Relaxed structures from a DFT study of In on Si's site next to interstitial H in Si (Fd-3m)

They can include metastable forms, forms that only their symmetry keeps from distorting, and reference structures, such as a clean host or a free molecule. Many lattices were held, and may come from another functional. Learned potentials proposed many of the starting structures, and made any amorphous part.

A supercell with the defect (1 H, 1 In and 215 Si atoms), relaxed in r2SCAN:
217
Lattice="16.3327 0 0 0 0 16.3327 0 -16.3327 0" pbc="T T T"
Si 0.681 -15.65 0.681
Si 6.131 -15.649 0.685
Si 11.566 -15.65 0.683
Si 3.404 -12.928 0.681
Si 8.846 -12.928 0.679
Si 14.288 -12.927 0.683
Si 0.682 -10.186 0.703
Si 6.125 -10.208 0.681
Si 11.566 -10.209 0.68
Si 3.403 -7.487 0.68
Si 8.846 -7.487 0.681
Si 14.288 -7.495 0.693
Si 0.68 -4.767 0.682
Si 6.123 -4.766 0.681
Si 11.569 -4.766 0.684
Si 3.404 -2.043 0.681
Si 8.837 -2.045 0.691
Si 14.289 -2.042 0.681
Si 4.767 -14.286 2.039
Si 10.207 -14.286 2.04
Si 15.652 -14.288 2.04
Si 2.044 -11.566 2.041
Si 7.486 -11.568 2.041
Si 12.927 -11.566 2.041
Si 4.765 -8.847 2.041
Si 10.208 -8.846 2.042
Si 2.043 -6.126 2.04
Si 7.486 -6.125 2.041
Si 12.929 -6.125 2.044
Si 4.764 -3.404 2.04
Si 10.209 -3.404 2.041
Si 15.652 -3.403 2.04
Si 2.044 -0.679 2.038
Si 7.486 -0.678 2.034
Si 12.928 -0.68 2.04
Si 15.652 -8.834 2.055
Si 3.407 -15.651 3.396
Si 8.834 -15.647 3.39
Si 14.287 -15.648 3.398
Si 0.681 -12.926 3.4
Si 6.123 -12.927 3.403
Si 11.566 -12.926 3.402
Si 3.403 -10.208 3.403
Si 8.846 -10.207 3.402
Si 14.288 -10.198 3.395
Si 0.683 -7.481 3.408
Si 6.126 -7.487 3.402
Si 11.568 -7.485 3.404
Si 3.404 -4.77 3.399
Si 8.85 -4.767 3.402
Si 14.29 -4.762 3.403
Si 0.682 -2.042 3.397
Si 6.142 -2.046 3.384
Si 11.565 -2.04 3.401
Si 15.653 -11.549 4.743
Si 4.802 -0.674 4.727
Si 10.183 -0.679 4.739
Si 2.045 -14.289 4.758
Si 7.486 -14.285 4.761
Si 12.926 -14.287 4.758
Si 4.763 -11.568 4.764
Si 10.208 -11.566 4.764
Si 2.043 -8.847 4.763
Si 7.486 -8.847 4.763
Si 12.929 -8.844 4.763
Si 4.765 -6.127 4.762
Si 10.21 -6.124 4.764
Si 15.651 -6.126 4.762
Si 2.046 -3.404 4.755
Si 7.491 -3.405 4.759
Si 12.928 -3.401 4.763
Si 15.653 -0.678 4.753
Si 0.681 -15.655 6.114
Si 6.13 -15.649 6.122
Si 11.528 -15.649 6.088
Si 3.402 -12.93 6.126
Si 8.842 -12.924 6.122
Si 14.295 -12.903 6.092
Si 0.68 -10.207 6.123
Si 6.122 -10.207 6.123
Si 11.57 -10.206 6.124
Si 3.403 -7.489 6.12
Si 8.85 -7.488 6.122
Si 14.29 -7.486 6.126
Si 0.68 -4.77 6.118
Si 6.134 -4.771 6.118
Si 11.568 -4.762 6.127
Si 3.466 -2.052 6.062
Si 8.845 -2.043 6.121
Si 14.281 -2.023 6.117
Si 15.656 -14.25 7.442
Si 2.135 -0.677 7.393
Si 12.872 -0.671 7.438
Si 4.766 -14.289 7.486
Si 10.2 -14.284 7.482
Si 2.04 -11.569 7.486
Si 7.483 -11.565 7.483
Si 12.93 -11.566 7.482
Si 4.763 -8.847 7.484
Si 10.209 -8.847 7.484
Si 15.652 -8.848 7.485
Si 2.044 -6.131 7.485
Si 7.49 -6.13 7.482
Si 12.928 -6.125 7.487
Si 4.781 -3.41 7.478
Si 10.206 -3.402 7.487
Si 15.621 -3.42 7.466
Si 7.488 -0.68 7.482
Si 0.935 -2.243 8.638
Si 14.145 -15.51 8.684
Si 3.41 -15.655 8.849
Si 8.845 -15.65 8.845
Si 0.677 -12.928 8.85
Si 6.126 -12.926 8.847
Si 11.526 -12.886 8.846
Si 3.404 -10.208 8.846
Si 8.835 -10.197 8.844
Si 14.289 -10.208 8.847
Si 0.682 -7.491 8.847
Si 6.139 -7.501 8.843
Si 11.565 -7.488 8.849
Si 3.458 -4.818 8.839
Si 8.845 -4.768 8.846
Si 6.131 -2.045 8.844
Si 11.562 -2.039 8.85
Si 14.282 -4.772 8.864
H 0.443 -1.206 9.596
Si 2.069 -14.261 10.21
Si 7.486 -14.289 10.207
Si 12.878 -14.238 10.186
Si 4.779 -11.553 10.209
Si 15.65 -11.566 10.209
Si 10.182 -11.542 10.211
Si 7.484 -8.851 10.21
Si 2.043 -8.85 10.209
Si 12.928 -8.848 10.208
Si 4.797 -6.156 10.213
Si 10.182 -6.15 10.209
Si 15.652 -6.135 10.21
Si 2.125 -3.484 10.215
Si 12.871 -3.453 10.215
Si 7.488 -3.405 10.208
Si 4.774 -0.682 10.205
Si 10.203 -0.679 10.209
In 15.322 -0.414 10.488
Si 6.127 -15.65 11.571
Si 11.574 -15.657 11.564
Si 3.426 -12.91 11.564
Si 8.846 -12.93 11.571
Si 14.292 -12.932 11.567
Si 0.68 -10.208 11.572
Si 6.131 -10.204 11.572
Si 11.565 -10.205 11.572
Si 3.406 -7.492 11.571
Si 8.833 -7.499 11.574
Si 14.287 -7.491 11.573
Si 0.679 -4.775 11.569
Si 6.129 -4.766 11.572
Si 11.528 -4.802 11.573
Si 3.41 -2.036 11.568
Si 8.845 -2.043 11.571
Si 0.795 -15.511 11.711
Si 14.141 -2.217 11.717
Si 4.765 -14.29 12.93
Si 10.213 -14.294 12.926
Si 2.044 -11.567 12.932
Si 7.486 -11.57 12.932
Si 12.931 -11.57 12.928
Si 4.767 -8.849 12.934
Si 10.206 -8.847 12.934
Si 15.652 -8.848 12.933
Si 2.045 -6.13 12.931
Si 7.485 -6.127 12.935
Si 12.926 -6.13 12.933
Si 4.766 -3.402 12.932
Si 10.2 -3.406 12.936
Si 7.486 -0.68 12.931
Si 15.666 -14.226 12.995
Si 15.655 -3.451 12.976
Si 2.07 -0.675 12.963
Si 12.88 -0.702 12.981
Si 3.426 -15.656 14.314
Si 8.846 -15.651 14.292
Si 14.292 -15.655 14.29
Si 0.679 -12.878 14.343
Si 6.124 -12.929 14.292
Si 11.57 -12.932 14.29
Si 3.404 -10.208 14.292
Si 8.846 -10.21 14.293
Si 14.288 -10.205 14.295
Si 0.681 -7.489 14.295
Si 6.123 -7.486 14.294
Si 11.565 -7.488 14.296
Si 3.401 -4.763 14.291
Si 8.843 -4.767 14.297
Si 14.293 -4.799 14.322
Si 0.678 -2.039 14.294
Si 6.127 -2.041 14.295
Si 11.527 -2.044 14.334
Si 2.044 -14.287 15.655
Si 7.486 -14.288 15.65
Si 12.931 -14.293 15.65
Si 4.764 -11.568 15.652
Si 10.208 -11.57 15.651
Si 15.649 -11.533 15.687
Si 2.044 -8.847 15.653
Si 7.486 -8.847 15.653
Si 12.927 -8.847 15.655
Si 4.763 -6.124 15.652
Si 10.208 -6.124 15.655
Si 15.652 -6.147 15.674
Si 2.04 -3.402 15.652
Si 7.484 -3.404 15.655
Si 12.929 -3.406 15.655
Si 4.779 -0.68 15.668
Si 10.183 -0.677 15.677
Si 15.651 -0.679 15.655
